Relaxed surfaces of Hf2GaGe (P21/m)

Miller indices refer to the conventional cell with roughly a = 5.4 Å, b = 3.8 Å, c = 7.7 Å, beta = 110.3°. A slab's termination, or an adsorbate's site, needn't be the most stable one. Unless it was free, the lattice is the bulk crystal's, which may come from another functional.

A (012) slab (8 Ga, 8 Ge and 16 Hf atoms), relaxed in RPBE:
32
Lattice="5.4304 0 0 -2.6648 10.5859 0 0 0 23.7848" pbc="T T F"
Ge 1.257 1.137 7.35
Ga 2.603 6.436 7.292
Hf 1.373 3.823 7.866
Hf 2.857 9.135 7.87
Ga 0.194 9.776 7.887
Ge 4.159 4.484 7.997
Hf 4.114 1.689 8.31
Hf 0.01 6.965 8.303
Hf 1.367 1.075 10.217
Ga 2.663 3.583 10.223
Hf 2.769 6.388 10.232
Ge -1.318 8.886 10.23
Hf 0.01 4.234 10.757
Hf 1.456 9.549 10.768
Ge 4.243 1.712 11.042
Ga 0.223 7.008 11.052
Ga 2.542 0.768 12.733
Ge -1.478 6.064 12.743
Hf 2.755 3.542 13.028
Hf -1.355 8.813 13.017
Hf -0.004 1.388 13.553
Ga 0.102 4.193 13.562
Hf 1.398 6.701 13.568
Ge 1.419 9.476 13.555
Hf 2.755 0.811 15.482
Hf -1.349 6.087 15.475
Ge 4.037 3.292 15.788
Hf 1.393 3.953 15.919
Ga -0.093 8.585 15.898
Hf 2.674 9.226 15.915
Ge 1.509 6.639 16.435
Ga 0.162 1.339 16.493

A (012) slab with H added as an adsorbate (16 Ga, 16 Ge, 1 H and 32 Hf atoms), relaxed in RPBE with the first 32 atoms held:
65
Lattice="10.8608 0 0 -2.6648 10.5859 0 0 0 23.7848" pbc="T T F"
Ga 2.603 6.436 6.042
Ga 8.034 6.436 6.042
Ge 1.257 1.137 6.1
Ge 6.687 1.137 6.1
Hf 1.373 3.823 6.616
Hf 6.803 3.823 6.616
Hf 2.857 9.135 6.62
Hf 8.287 9.135 6.62
Ga 0.194 9.776 6.637
Ga 5.624 9.776 6.637
Ge 4.159 4.484 6.747
Ge 9.589 4.484 6.747
Hf 4.114 1.689 7.06
Hf 9.545 1.689 7.06
Hf 0.01 6.965 7.053
Hf 5.441 6.965 7.053
Hf 1.367 1.075 8.967
Hf 6.798 1.075 8.967
Ga 2.663 3.583 8.973
Ga 8.094 3.583 8.973
Hf 2.769 6.388 8.982
Hf 8.2 6.388 8.982
Ge -1.318 8.886 8.98
Ge 4.112 8.886 8.98
Hf 0.01 4.234 9.507
Hf 5.441 4.234 9.507
Hf 1.456 9.549 9.518
Hf 6.886 9.549 9.518
Ge 4.243 1.712 9.792
Ge 9.674 1.712 9.792
Ga 0.223 7.008 9.802
Ga 5.654 7.008 9.802
Ga 2.543 0.779 11.491
Ga 7.972 0.777 11.489
Ge -1.48 6.072 11.49
Ge 3.95 6.07 11.495
Hf 2.746 3.554 11.766
Hf 8.183 3.558 11.766
Hf -1.347 8.823 11.759
Hf 4.084 8.817 11.766
Hf -0.01 1.402 12.299
Hf 5.425 1.392 12.299
Ga 0.103 4.201 12.313
Ga 5.527 4.193 12.322
Hf 1.398 6.711 12.321
Hf 6.829 6.709 12.321
Ge 1.434 9.485 12.304
Ge 6.858 9.483 12.301
Hf 2.784 0.785 14.246
Hf 8.232 0.781 14.241
Hf -1.348 6.084 14.22
Hf 4.087 6.096 14.227
Ge 4.045 3.302 14.511
Ge 9.483 3.29 14.515
Ga -0.105 8.56 14.573
Ga 5.332 8.598 14.629
Hf 1.406 3.973 14.666
Hf 6.854 4.032 14.666
Hf 2.667 9.305 14.678
Hf 8.109 9.25 14.663
Ga 0.201 1.355 15.245
Ga 5.775 1.452 15.201
Ge 1.526 6.661 15.189
Ge 6.946 6.678 15.2
H 4.22 0.165 15.615

A (111) slab (8 Ga, 8 Ge and 16 Hf atoms), relaxed in RPBE:
32
Lattice="6.6605 0 0 0.0604 8.6336 0 0 0 23.8094" pbc="T T F"
Ge 1.816 3.823 7.344
Ga 5.186 8.155 7.316
Hf 0.503 1.305 7.863
Ga 5.975 3.907 7.936
Hf 3.834 5.6 7.896
Ge 2.69 8.216 7.998
Hf 3.817 2.103 8.313
Hf 0.516 6.441 8.335
Ge 6.172 2.165 10.216
Hf 1.691 3.898 10.216
Ga 2.888 6.475 10.255
Hf 5.067 8.232 10.253
Hf 1.652 0.453 10.761
Hf 5.034 4.785 10.785
Ga 3.745 2.277 11.059
Ge 0.462 6.586 11.071
Ge 4.025 0.34 12.738
Ga 0.743 4.65 12.751
Hf 6.114 2.142 13.024
Hf 2.836 6.474 13.048
Ga 1.6 0.451 13.554
Hf 2.797 3.028 13.594
Ge 4.976 4.761 13.594
Hf 6.142 7.328 13.557
Hf 3.972 0.486 15.474
Hf 0.671 4.824 15.497
Ge 1.859 7.344 15.812
Hf 0.654 1.327 15.913
Ga 5.173 3.02 15.873
Hf 3.985 5.621 15.946
Ge 2.672 3.103 16.465
Ga 6.023 7.405 16.493

A (111) slab with H added as an adsorbate (8 Ga, 8 Ge, 1 H and 16 Hf atoms), relaxed in RPBE with the first 16 atoms held:
33
Lattice="6.6605 0 0 0.0604 8.6336 0 0 0 23.8094" pbc="T T F"
Ge 1.816 3.823 6.094
Ga 5.186 8.155 6.066
Hf 0.503 1.305 6.613
Hf 3.834 5.6 6.646
Ga 5.975 3.907 6.686
Ge 2.69 8.216 6.748
Hf 3.817 2.103 7.063
Hf 0.516 6.441 7.085
Ge 6.172 2.165 8.966
Hf 1.691 3.898 8.966
Ga 2.888 6.475 9.005
Hf 5.067 8.232 9.003
Hf 1.652 0.453 9.511
Hf 5.034 4.785 9.535
Ga 3.745 2.277 9.809
Ge 0.462 6.586 9.821
Ge 4.028 0.345 11.488
Ga 0.751 4.658 11.508
Hf 6.116 2.168 11.76
Hf 2.838 6.489 11.784
Ga 1.584 0.461 12.307
Hf 2.807 3.025 12.349
Ge 4.97 4.785 12.347
Hf 6.138 7.332 12.303
Hf 3.892 0.49 14.224
Hf 0.611 4.828 14.267
Ga 5.145 2.993 14.53
Ge 1.839 7.344 14.522
Hf 0.712 1.416 14.663
Hf 4.024 5.673 14.703
Ge 2.676 3.186 15.237
Ga 5.987 7.639 15.211
H 5.878 5.636 15.588
